Relaxed surfaces of OMg3H4 (P3m1)

Miller indices refer to the conventional cell with roughly a = 3.0 Å, c = 10.8 Å. A slab's termination, or an adsorbate's site, needn't be the most stable one. Unless it was free, the lattice is the bulk crystal's, which may come from another functional.

A (0001) slab (4 H, 3 Mg and 1 O atoms), relaxed in r2SCAN+rVV10 with the first 2 atoms held:
8
Lattice="2.989 0 0 -1.4945 2.5885 0 0 0 22.7027" pbc="T T F"
H 0 1.726 11.258
Mg 1.494 0.863 12.178
H 0 0 7.129
Mg 0 1.726 8.058
H 1.494 0.863 8.973
O 0 0 13.396
Mg 0 1.726 14.615
H 1.494 0.863 15.545

A (11-20) slab (32 H, 24 Mg and 8 O atoms), relaxed in r2SCAN+rVV10:
64
Lattice="5.1771 0 0 0 10.8885 0 0 0 24.7814" pbc="T T F"
H 0.952 3.29 6.377
H 1.921 9.228 6.805
H 3.577 5.442 6.952
Mg 1.329 1.617 7.245
Mg 3.488 10.035 7.22
O 5.022 0.344 7.283
Mg 2.151 4.328 7.333
H 3.061 2.54 7.419
H 1.013 5.787 8.209
H 4.305 8.906 8.528
Mg 0.826 9.924 8.474
O 2.46 0.244 8.631
Mg 4.368 5.52 8.641
Mg 4.104 1.475 8.689
H 0.659 2.451 8.873
H 2.831 4.417 9.129
H 3.465 6.675 9.912
H 1.654 8.882 9.973
Mg 1.787 5.62 10.143
Mg 3.376 9.795 10.113
O 5.069 0.095 10.171
Mg 1.592 1.318 10.203
H 3.31 2.234 10.275
H 0.019 4.907 10.303
H 0.956 6.856 11.511
O 2.482 0.02 11.642
Mg 4.36 6.063 11.626
H 4.212 8.774 11.605
Mg 0.774 9.719 11.593
Mg 4.211 1.266 11.656
H 0.756 2.21 11.686
H 2.687 5.084 11.741
H 0.098 5.084 13.04
O 5.07 0.02 13.139
Mg 1.623 1.266 13.125
H 3.344 2.21 13.095
Mg 1.771 6.063 13.155
H 1.624 8.774 13.176
Mg 3.362 9.719 13.188
H 3.544 6.856 13.271
H 0.721 2.234 14.506
H 2.608 4.907 14.479
O 2.48 0.095 14.611
Mg 4.18 1.318 14.578
Mg 4.376 5.62 14.638
Mg 0.787 9.795 14.669
H 4.243 8.882 14.809
H 0.877 6.675 14.87
H 0.243 4.417 15.653
H 3.248 2.451 15.909
Mg 1.515 1.475 16.093
Mg 1.779 5.52 16.141
O 5.048 0.244 16.151
H 1.717 8.906 16.253
Mg 3.415 9.924 16.307
H 3.602 5.787 16.573
H 0.473 2.54 17.363
Mg 4.74 4.328 17.449
O 2.433 0.344 17.499
Mg 3.918 1.617 17.536
Mg 0.9 10.035 17.562
H 0.989 5.442 17.829
H 4.51 9.228 17.977
H 3.541 3.29 18.404

A (0001) slab (4 H, 3 Mg and 1 O atoms), relaxed in r2SCAN+rVV10 with the first 2 atoms held:
8
Lattice="2.989 0 0 -1.4945 2.5885 0 0 0 22.953" pbc="T T F"
Mg 0 1.726 10.516
H 1.494 0.863 11.444
H 0 1.726 7.15
Mg 1.494 0.863 8.08
O 0 0 9.297
H 0 0 13.967
Mg 0 1.726 14.891
H 1.494 0.863 15.817

A (01-14) slab (24 H, 18 Mg and 6 O atoms), relaxed in r2SCAN+rVV10 with the first 19 atoms held:
48
Lattice="2.989 0 0 0 15.0256 0 0 0 26.3492" pbc="T T F"
O 0 3.588 11.14
H 0 0.85 11.363
Mg 1.494 2.111 11.354
H 0 10.527 11.686
Mg 1.494 11.794 11.672
H 0 13.052 11.667
Mg 0 6.849 12.802
H 1.494 8.117 12.787
O 1.494 5.372 13.016
H 1.494 2.634 13.239
Mg 0 3.895 13.23
Mg 0 13.578 13.548
H 1.494 14.835 13.542
H 1.494 12.311 13.562
Mg 1.494 8.633 14.678
H 0 9.9 14.663
O 0 7.155 14.892
H 0 4.417 15.115
Mg 1.494 5.678 15.106
H 0 2.273 7.021
Mg 1.494 1.015 7.366
O 0 14.665 7.657
H 0 11.948 7.806
Mg 1.494 13.199 8.056
H 1.494 4.403 8.945
H 1.494 9.392 8.944
Mg 0 3.136 9.011
O 1.494 1.697 9.299
Mg 0 10.408 9.359
Mg 0 0.172 9.672
H 1.494 11.682 9.78
H 1.494 14.04 9.796
Mg 1.494 5.047 10.901
H 0 6.309 10.875
Mg 1.494 0.436 15.449
H 0 1.697 15.379
H 0 14.209 15.485
Mg 0 10.365 16.632
O 1.494 8.827 16.792
H 1.494 6.139 16.905
H 1.494 11.476 16.879
H 1.494 3.718 16.961
Mg 0 7.518 17
Mg 0 2.547 17.145
H 1.494 1.274 17.375
Mg 1.494 5.022 18.475
H 0 6.362 18.757
H 0 3.822 18.912

A (01-13) slab (24 H, 18 Mg and 6 O atoms), relaxed in r2SCAN+rVV10 with the first 20 atoms held:
48
Lattice="2.989 0 0 -1.4945 13.374 0 0 0 26.8695" pbc="T T F"
Mg 0 6.571 11.108
H 1.494 7.816 11.28
H 1.494 10.655 11.375
O 0 0.023 11.539
Mg 1.494 1.516 11.534
Mg 0 11.904 11.543
H 0 2.773 11.697
H 0 6.817 13.052
Mg 1.494 8.074 13.216
H 0 9.319 13.387
H 0 12.158 13.482
O 1.494 1.526 13.646
Mg 0 3.019 13.641
Mg 0 0.033 13.651
H 1.494 4.276 13.805
H 1.494 8.32 15.16
Mg 0 9.577 15.323
H 1.494 10.822 15.495
H 0 0.287 15.59
Mg 1.494 1.536 15.758
H 1.495 7.377 7.226
H 1.494 12.76 7.296
Mg 0 11.463 7.435
O 1.495 10.061 7.521
Mg 0 8.552 7.699
H 0 4.752 7.928
Mg 1.494 5.689 8.505
H 0 6.871 9.174
Mg 1.494 13.305 9.382
H 1.494 1.198 9.522
O 0 11.839 9.452
H 0 9.139 9.556
Mg 1.495 10.285 9.583
H 1.494 5.4 10.62
O 0 2.979 15.791
Mg 1.495 4.468 15.865
H 0 5.704 16.105
H 0 12.551 17.326
H 0 10.068 17.372
Mg 1.494 11.35 17.37
H 1.494 1.62 17.616
Mg 0 2.945 17.963
O 1.495 4.275 17.981
Mg 0 5.809 18.115
H 1.495 6.861 18.549
Mg 1.494 0.244 18.992
H 1.494 12.371 19.276
H 0 1.529 19.481
